Relaxed structures: F-43m ZnSe(110) on R-3m SrZrN2(10-14)

3 cells of ZnSe(110) on 3 of SrZrN2(10-14), with [1-1-2] along [20-2-1]; the film is strained by +3.4% and +2.4% in the plane and −1.7% along its normal. The learned potential PET-MAD placed the film on the substrate, for up to three pairs of terminations. DFT then relaxed up to 6 Å on each side of the interface, with the rest of the substrate held and the rest of the film rigid, and the same atoms of each slab alone.

The interface (60 N, 30 Se, 30 Sr, 30 Zn and 30 Zr atoms), relaxed in r2SCAN+rVV10:
180
Lattice="0 7.0762 0 -10.1092 0 0 0 0 56" pbc="T T F"
Sr -8.425 6.736 6.729
Sr -5.055 6.736 6.729
Sr -1.685 6.736 6.729
N -6.747 1.75 6.951
N -3.377 1.75 6.951
N -0.007 1.75 6.951
Zr -8.423 3.191 7.16
Zr -5.053 3.191 7.16
Zr -1.683 3.191 7.16
N -6.745 4.767 7.169
N -3.376 4.767 7.169
N -0.006 4.767 7.169
N -8.426 3.311 9.239
N -5.057 3.311 9.239
N -1.687 3.311 9.239
Sr -10.108 1.275 9.4
Sr -6.738 1.275 9.4
Sr -3.368 1.275 9.4
Zr -6.74 4.92 9.361
Zr -3.371 4.92 9.361
Zr -0.001 4.92 9.361
N -8.426 6.377 9.525
N -5.056 6.377 9.525
N -1.687 6.377 9.525
N -6.74 4.934 11.655
N -3.37 4.934 11.655
N 0 4.934 11.655
Sr -8.424 2.919 11.816
Sr -5.055 2.919 11.816
Sr -1.685 2.919 11.816
Zr -8.424 6.458 11.816
Zr -5.055 6.458 11.816
Zr -1.685 6.458 11.816
N -6.74 0.905 11.978
N -3.37 0.905 11.978
N 0 0.905 11.978
N -8.424 6.538 14.092
N -5.055 6.538 14.092
N -1.685 6.538 14.092
Zr -6.74 0.986 14.254
Zr -3.37 0.986 14.254
Zr 0 0.986 14.254
Sr -6.74 4.524 14.254
Sr -3.37 4.524 14.254
Sr 0 4.524 14.254
N -8.424 2.51 14.415
N -5.055 2.51 14.415
N -1.685 2.51 14.415
N -6.74 1.067 16.53
N -3.37 1.067 16.53
N 0 1.067 16.53
Zr -8.424 2.591 16.691
Zr -5.055 2.591 16.691
Zr -1.685 2.591 16.691
Sr -8.424 6.129 16.691
Sr -5.055 6.129 16.691
Sr -1.685 6.129 16.691
N -6.74 4.115 16.853
N -3.37 4.115 16.853
N 0 4.115 16.853
N -8.424 2.671 18.967
N -5.055 2.671 18.967
N -1.685 2.671 18.967
Sr -6.74 0.657 19.129
Sr -3.37 0.657 19.129
Sr 0 0.657 19.129
Zr -6.74 4.195 19.129
Zr -3.37 4.195 19.129
Zr 0 4.195 19.129
N -8.424 5.719 19.29
N -5.055 5.719 19.29
N -1.685 5.719 19.29
N -6.74 4.276 21.405
N -3.37 4.276 21.405
N 0 4.276 21.405
Sr -8.424 2.262 21.566
Sr -5.055 2.262 21.566
Sr -1.685 2.262 21.566
Zr -8.424 5.8 21.566
Zr -5.055 5.8 21.566
Zr -1.685 5.8 21.566
N -6.74 0.248 21.728
N -3.37 0.248 21.728
N 0 0.248 21.728
N -8.424 5.881 23.842
N -5.055 5.881 23.842
N -1.685 5.881 23.842
Zr -6.74 0.329 24.004
Zr -3.37 0.329 24.004
Zr 0 0.329 24.004
Sr -6.74 3.867 24.004
Sr -3.37 3.867 24.004
Sr 0 3.867 24.004
N -8.424 1.853 24.165
N -5.055 1.853 24.165
N -1.685 1.853 24.165
N -10.102 0.425 26.25
N -6.742 0.427 26.283
N -3.379 0.415 26.275
Zr -5.028 1.849 26.398
Zr -8.457 1.87 26.421
Sr -5.028 5.509 26.41
Zr -1.686 1.866 26.483
Sr -8.468 5.543 26.483
N -3.35 3.447 26.62
N -6.741 3.497 26.559
N -0.004 3.512 26.63
Sr -1.688 5.56 26.62
N -5.092 2.027 28.623
N -1.572 2.009 28.612
N -8.441 2.056 28.624
Zr -6.671 3.56 28.598
Zr -10.088 3.438 28.73
Zr -3.471 3.47 28.72
N -5.01 4.921 28.785
Sr -6.771 0.139 28.945
N -8.348 5.142 28.984
N -1.777 5.02 29.298
Sr -3.534 7.007 29.398
Sr -0.077 0.21 29.613
Zn -8.108 5.153 30.904
Zn -1.86 4.495 31.207
Se -2.919 1.935 31.639
Se -9.718 3.646 31.704
Se -6.134 6.452 31.727
Zn -5.183 1.563 32.193
Se -9.64 0.344 33.346
Se -2.828 5.326 33.393
Zn -1.955 0.603 33.551
Se -6.373 2.989 33.637
Zn -5.276 5.231 33.643
Zn -8.89 2.606 33.713
Zn -2.032 4.086 35.416
Zn -8.824 6.393 35.406
Zn -5.387 1.675 35.517
Se -2.905 1.75 35.495
Se -9.664 4.049 35.514
Se -6.287 6.445 35.513
Se -9.642 0.528 37.435
Zn -2.034 0.502 37.434
Zn -8.773 2.861 37.434
Se -6.272 2.886 37.435
Zn -5.404 5.219 37.434
Se -2.903 5.245 37.435
Zn -5.404 1.681 39.397
Se -2.903 1.707 39.397
Zn -2.034 4.04 39.397
Se -9.642 4.066 39.397
Zn -8.773 6.399 39.397
Se -6.272 6.425 39.397
Se -9.642 0.528 41.359
Zn -2.034 0.502 41.359
Zn -8.773 2.861 41.359
Se -6.272 2.886 41.359
Zn -5.404 5.219 41.359
Se -2.903 5.245 41.359
Zn -5.404 1.681 43.321
Se -2.903 1.707 43.321
Zn -2.034 4.04 43.321
Se -9.642 4.066 43.321
Zn -8.773 6.399 43.321
Se -6.272 6.425 43.321
Se -9.631 0.515 45.294
Zn -2.025 0.495 45.26
Zn -8.764 2.854 45.26
Se -6.261 2.874 45.294
Zn -5.395 5.213 45.26
Se -2.892 5.233 45.294
Se -2.9 1.705 47.24
Se -9.64 4.063 47.24
Se -6.27 6.422 47.24
Zn -5.401 1.677 47.305
Zn -2.031 4.036 47.305
Zn -8.77 6.395 47.305
Zn -1.782 0.159 48.711
Zn -8.522 2.518 48.711
Zn -5.152 4.877 48.711
Se -9.578 0.442 49.31
Se -6.208 2.801 49.31
Se -2.839 5.159 49.31

The strained slab of F-43m ZnSe(110) alone (30 Se and 30 Zn atoms), relaxed in r2SCAN+rVV10:
60
Lattice="0 7.0762 0 -10.1092 0 0 0 0 32" pbc="T T F"
Se -2.842 1.644 7.07
Se -9.581 4.002 7.069
Se -6.211 6.36 7.071
Zn -5.154 1.356 7.67
Zn -1.784 3.716 7.672
Zn -8.524 6.077 7.67
Se -9.645 0.547 9.141
Zn -2.034 0.518 9.076
Zn -8.771 2.878 9.076
Se -6.273 2.905 9.14
Zn -5.402 5.236 9.078
Se -2.905 5.264 9.143
Zn -5.398 1.693 11.118
Se -2.896 1.714 11.086
Se -9.635 4.074 11.085
Zn -2.026 4.051 11.118
Zn -8.765 6.412 11.117
Se -6.265 6.432 11.086
Se -9.646 0.548 13.055
Zn -2.038 0.522 13.055
Zn -8.777 2.881 13.055
Se -6.276 2.906 13.055
Zn -5.407 5.239 13.055
Se -2.907 5.265 13.055
Zn -5.407 1.701 15.018
Se -2.907 1.727 15.018
Se -9.646 4.086 15.018
Zn -2.038 4.06 15.018
Zn -8.777 6.419 15.018
Se -6.276 6.444 15.018
Se -9.646 0.548 16.98
Zn -2.038 0.522 16.98
Zn -8.777 2.881 16.98
Se -6.276 2.906 16.98
Zn -5.407 5.239 16.98
Se -2.907 5.265 16.98
Zn -5.407 1.701 18.942
Se -2.907 1.727 18.942
Se -9.646 4.086 18.942
Zn -2.038 4.06 18.942
Zn -8.777 6.419 18.942
Se -6.276 6.444 18.942
Se -9.635 0.535 20.915
Zn -2.029 0.515 20.881
Zn -8.768 2.874 20.881
Se -6.265 2.894 20.915
Zn -5.399 5.232 20.881
Se -2.895 5.253 20.915
Zn -5.404 1.697 22.926
Se -2.904 1.725 22.861
Se -9.644 4.083 22.861
Zn -2.035 4.056 22.926
Zn -8.774 6.415 22.926
Se -6.274 6.442 22.861
Zn -1.786 0.179 24.331
Zn -8.526 2.538 24.331
Zn -5.156 4.897 24.331
Se -9.582 0.462 24.931
Se -6.212 2.82 24.931
Se -2.843 5.179 24.931
